Relaxed structures: P63/mmc Ti2GaC(0001) on Fdd2 Ba3P4(010)

16 cells of Ti2GaC(0001) on 3 of Ba3P4(010), with [11-20] along [001]; the film is strained by +4.7% and +0.9% in the plane and −1.3% along its normal. The learned potential PET-MAD placed the film on the substrate, for up to three pairs of terminations. DFT then relaxed up to 6 Å on each side of the interface, with the rest of the substrate held and the rest of the film rigid, and the same atoms of each slab alone.

The interface (45 Ba, 32 C, 32 Ga, 60 P and 64 Ti atoms), relaxed in r2SCAN+rVV10:
233
Lattice="6.1838 0 0 -3.0919 22.2355 0 0 0 48" pbc="T T F"
Ba 1.754 3.88 7.003
Ba -1.338 11.292 7.003
Ba 1.754 18.704 7.003
P 4.825 5.068 7.071
P 1.734 12.479 7.071
P -1.358 19.891 7.071
P 3.07 1.131 8.346
P -0.022 8.542 8.346
P 3.07 15.954 8.346
P -0.038 6.246 8.402
P 3.054 13.658 8.402
P -0.038 21.07 8.402
Ba 3.134 7.273 8.633
Ba 0.042 14.685 8.633
Ba -3.05 22.097 8.633
P 1.713 2.287 9.745
P 4.805 9.699 9.745
P 1.713 17.111 9.745
Ba 4.762 3.569 9.946
Ba 1.67 10.981 9.946
Ba -1.422 18.393 9.946
Ba 0.053 7.348 11.499
Ba 3.145 14.759 11.499
Ba 0.053 22.171 11.499
P 3.228 5.961 11.604
P 0.136 13.373 11.604
P 3.228 20.785 11.604
Ba 1.549 3.706 13.009
P 4.6 4.859 12.953
Ba -1.543 11.118 13.009
P 1.508 12.271 12.953
Ba 1.549 18.53 13.009
P -1.584 19.683 12.953
P 4.6 2.552 13.066
P 1.508 9.964 13.066
P -1.584 17.376 13.066
P 3.222 1.435 14.402
P 0.13 8.847 14.402
P 3.222 16.258 14.402
Ba 0.053 0.078 14.487
Ba 3.145 7.489 14.487
Ba 0.053 14.901 14.487
Ba 4.691 3.784 16.086
Ba 1.599 11.195 16.086
Ba -1.493 18.607 16.086
P 1.676 5.141 16.171
P -1.416 12.552 16.171
P 1.676 19.964 16.171
P 3.054 6.258 17.507
P -0.038 13.67 17.507
P 3.054 21.082 17.507
Ba 3.095 0 17.564
P -0.038 1.153 17.62
Ba 0.003 7.412 17.564
P 3.054 8.565 17.62
Ba 3.095 14.824 17.564
P -0.038 15.977 17.62
P 4.768 2.271 18.957
Ba 1.599 3.628 19.041
P 1.676 9.683 18.957
Ba -1.493 11.04 19.041
P -1.416 17.095 18.957
Ba 1.599 18.452 19.041
Ba 3.145 7.334 20.64
Ba 0.053 14.746 20.64
Ba -3.039 22.158 20.64
P 0.13 5.977 20.725
P 3.222 13.389 20.725
P 0.13 20.801 20.725
Ba 4.641 3.706 22.118
P 1.508 4.859 22.062
Ba 1.549 11.118 22.118
P -1.584 12.271 22.062
Ba -1.543 18.53 22.118
P 1.508 19.683 22.062
P 1.508 2.552 22.174
P 4.6 9.964 22.174
P 1.508 17.376 22.174
Ba 3.25 0.045 23.479
Ba 0.1 7.518 23.456
Ba 3.144 14.92 23.572
P 0.219 16.272 23.606
P 3.34 8.912 23.697
P 0.319 1.54 23.808
P 1.413 12.581 24.7
P 4.57 5.21 24.805
P -1.26 19.87 24.942
Ba 4.525 11.543 25.079
Ba 1.734 18.765 25.132
Ba 1.49 4.362 25.242
Ba 0.237 14.534 26.639
Ba 4.794 2.797 26.772
Ba 4.16 7.549 26.795
Ba -1.736 22.198 26.896
Ba 1.765 10.78 27.037
P 3.447 15.48 27.503
Ba -1.132 18.339 27.488
P 3.395 13.37 28.184
P 2.181 19.871 28.235
P 1.861 3.017 28.314
P 1.27 8.039 28.299
P -1.282 10.451 28.302
P 1.563 22.033 28.288
P 1.636 16.552 28.362
P 5.045 5.163 28.503
Ti 0.337 9.687 30.131
Ti -1.183 12.453 30.061
Ti 3.418 15.306 30.062
Ti 1.954 1.426 30.233
Ti 0.404 4.15 30.166
Ti 3.498 4.163 30.168
Ti 5.088 6.846 30.234
Ti 3.47 9.705 30.156
Ti 1.929 12.586 30.173
Ti 0.407 15.385 30.224
Ti 1.909 18.157 30.215
Ti 0.388 20.839 30.193
Ti -2.746 20.866 30.198
Ti 5.033 1.315 30.251
Ti 1.96 6.972 30.281
Ti -1.151 18.125 30.327
C 0.379 11.592 31.244
C 3.469 11.598 31.244
C -1.178 14.379 31.215
C 0.383 0.484 31.33
C 3.491 0.467 31.349
C 5.04 3.233 31.291
C 0.416 6.011 31.343
C 3.522 5.997 31.344
C -1.156 8.81 31.287
C 1.921 14.391 31.282
C 3.466 17.177 31.292
C -1.174 19.943 31.344
C 1.951 3.226 31.382
C 1.916 8.782 31.359
C 0.384 17.175 31.368
C 1.925 19.977 31.398
Ti 3.508 7.875 32.441
Ti -1.159 10.681 32.399
Ti 1.92 10.665 32.388
Ti 0.353 13.445 32.379
Ti 3.492 13.461 32.389
Ti -1.191 16.207 32.42
Ti 1.946 16.24 32.44
Ti -1.167 21.779 32.439
Ti 0.39 2.328 32.454
Ti 3.501 2.328 32.458
Ti 1.963 5.073 32.45
Ti 5.047 5.066 32.466
Ti 0.38 7.893 32.468
Ti 0.381 19.025 32.485
Ti 3.461 19.029 32.473
Ti 1.931 21.785 32.481
Ga 1.934 1.374 34.593
Ga 5.026 1.374 34.593
Ga 0.388 4.154 34.593
Ga 3.48 4.154 34.593
Ga 1.934 6.933 34.593
Ga 5.026 6.933 34.593
Ga 0.388 9.712 34.593
Ga 3.48 9.712 34.593
Ga -1.158 12.492 34.593
Ga 1.934 12.492 34.593
Ga 0.388 15.271 34.593
Ga 3.48 15.271 34.593
Ga -1.158 18.051 34.593
Ga 1.934 18.051 34.593
Ga -2.704 20.83 34.593
Ga 0.388 20.83 34.593
Ti 0.389 2.321 36.728
Ti 3.481 2.321 36.728
Ti 1.935 5.101 36.728
Ti 5.027 5.101 36.728
Ti 0.389 7.88 36.728
Ti 3.481 7.88 36.728
Ti -1.157 10.659 36.728
Ti 1.935 10.659 36.728
Ti 0.389 13.439 36.728
Ti 3.481 13.439 36.728
Ti -1.157 16.218 36.728
Ti 1.935 16.218 36.728
Ti 0.389 18.998 36.728
Ti 3.481 18.998 36.728
Ti -1.157 21.777 36.728
Ti 1.935 21.777 36.728
C 0.39 0.466 37.853
C 3.482 0.466 37.853
C 1.936 3.246 37.853
C 5.028 3.246 37.853
C 0.39 6.025 37.853
C 3.481 6.025 37.853
C -1.156 8.805 37.853
C 1.936 8.805 37.853
C 0.39 11.584 37.853
C 3.481 11.584 37.853
C -1.156 14.364 37.853
C 1.936 14.364 37.853
C 0.39 17.143 37.853
C 3.481 17.143 37.853
C -1.156 19.922 37.853
C 1.936 19.922 37.853
Ti 1.936 1.393 38.985
Ti 5.028 1.393 38.985
Ti 0.39 4.172 38.985
Ti 3.482 4.172 38.985
Ti 1.936 6.952 38.985
Ti 5.028 6.952 38.985
Ti 0.39 9.731 38.985
Ti 3.482 9.731 38.985
Ti -1.156 12.511 38.985
Ti 1.936 12.511 38.985
Ti 0.39 15.29 38.985
Ti 3.482 15.29 38.985
Ti -1.156 18.07 38.985
Ti 1.936 18.07 38.985
Ti -2.702 20.849 38.985
Ti 0.39 20.849 38.985
Ga 0.392 2.34 41.079
Ga 3.484 2.34 41.079
Ga 1.938 5.119 41.079
Ga 5.03 5.119 41.079
Ga 0.392 7.898 41.079
Ga 3.484 7.898 41.079
Ga -1.154 10.678 41.079
Ga 1.938 10.678 41.079
Ga 0.392 13.457 41.079
Ga 3.484 13.457 41.079
Ga -1.154 16.237 41.079
Ga 1.938 16.237 41.079
Ga 0.392 19.016 41.079
Ga 3.484 19.016 41.079
Ga -1.154 21.796 41.079
Ga 1.938 21.796 41.079

The strained slab of P63/mmc Ti2GaC(0001) alone (32 C, 32 Ga and 64 Ti atoms), relaxed in r2SCAN+rVV10:
128
Lattice="6.1838 0 0 -3.0919 22.2355 0 0 0 24" pbc="T T F"
Ti 1.979 1.44 6.563
Ti 5.071 1.44 6.563
Ti 0.433 4.219 6.563
Ti 3.525 4.219 6.563
Ti 1.979 6.999 6.563
Ti 5.071 6.999 6.563
Ti 0.433 9.778 6.563
Ti 3.525 9.778 6.563
Ti -1.113 12.558 6.563
Ti 1.979 12.558 6.563
Ti 0.433 15.337 6.563
Ti 3.525 15.337 6.563
Ti -1.113 18.117 6.563
Ti 1.979 18.117 6.563
Ti -2.659 20.896 6.563
Ti 0.433 20.896 6.563
C 0.433 0.509 7.627
C 3.525 0.509 7.627
C 1.979 3.288 7.627
C 5.071 3.288 7.627
C 0.433 6.067 7.627
C 3.525 6.067 7.627
C -1.113 8.847 7.627
C 1.979 8.847 7.627
C 0.433 11.626 7.627
C 3.525 11.626 7.627
C -1.113 14.406 7.627
C 1.979 14.406 7.627
C 0.433 17.185 7.627
C 3.525 17.185 7.627
C -1.113 19.965 7.627
C 1.979 19.965 7.627
Ti 0.433 2.363 8.789
Ti 3.525 2.363 8.789
Ti 1.979 5.142 8.789
Ti 5.071 5.142 8.789
Ti 0.433 7.922 8.789
Ti 3.525 7.922 8.789
Ti -1.113 10.701 8.789
Ti 1.979 10.701 8.789
Ti 0.433 13.481 8.789
Ti 3.525 13.481 8.789
Ti -1.113 16.26 8.789
Ti 1.979 16.26 8.789
Ti 0.433 19.04 8.789
Ti 3.525 19.04 8.789
Ti -1.113 21.819 8.789
Ti 1.979 21.819 8.789
Ga 1.98 1.408 10.932
Ga 5.071 1.408 10.932
Ga 0.434 4.188 10.932
Ga 3.526 4.188 10.932
Ga 1.98 6.967 10.932
Ga 5.071 6.967 10.932
Ga 0.434 9.747 10.932
Ga 3.526 9.747 10.932
Ga -1.112 12.526 10.932
Ga 1.979 12.526 10.932
Ga 0.434 15.305 10.932
Ga 3.526 15.305 10.932
Ga -1.112 18.085 10.932
Ga 1.98 18.085 10.932
Ga -2.658 20.864 10.932
Ga 0.434 20.864 10.932
Ti 0.435 2.355 13.067
Ti 3.527 2.355 13.067
Ti 1.981 5.135 13.067
Ti 5.073 5.135 13.067
Ti 0.435 7.914 13.067
Ti 3.527 7.914 13.067
Ti -1.111 10.693 13.067
Ti 1.981 10.693 13.067
Ti 0.435 13.473 13.067
Ti 3.527 13.473 13.067
Ti -1.111 16.252 13.067
Ti 1.981 16.252 13.067
Ti 0.435 19.032 13.067
Ti 3.527 19.032 13.067
Ti -1.111 21.811 13.067
Ti 1.981 21.811 13.067
C 0.435 0.5 14.192
C 3.527 0.5 14.192
C 1.981 3.28 14.192
C 5.073 3.28 14.192
C 0.435 6.059 14.192
C 3.527 6.059 14.192
C -1.111 8.839 14.192
C 1.981 8.839 14.192
C 0.435 11.618 14.192
C 3.527 11.618 14.192
C -1.111 14.398 14.192
C 1.981 14.398 14.192
C 0.435 17.177 14.192
C 3.527 17.177 14.192
C -1.111 19.956 14.192
C 1.981 19.956 14.192
Ti 1.982 1.427 15.323
Ti 5.074 1.427 15.323
Ti 0.436 4.206 15.323
Ti 3.528 4.206 15.323
Ti 1.982 6.986 15.323
Ti 5.074 6.986 15.323
Ti 0.436 9.765 15.323
Ti 3.528 9.765 15.323
Ti -1.11 12.545 15.323
Ti 1.982 12.545 15.323
Ti 0.436 15.324 15.323
Ti 3.528 15.324 15.323
Ti -1.11 18.104 15.323
Ti 1.982 18.104 15.323
Ti -2.656 20.883 15.323
Ti 0.436 20.883 15.323
Ga 0.438 2.374 17.417
Ga 3.53 2.374 17.417
Ga 1.984 5.153 17.417
Ga 5.076 5.153 17.417
Ga 0.438 7.932 17.417
Ga 3.53 7.932 17.417
Ga -1.108 10.712 17.417
Ga 1.984 10.712 17.417
Ga 0.438 13.491 17.417
Ga 3.53 13.491 17.417
Ga -1.108 16.271 17.417
Ga 1.984 16.271 17.417
Ga 0.438 19.05 17.417
Ga 3.53 19.05 17.417
Ga -1.108 21.83 17.417
Ga 1.984 21.83 17.417
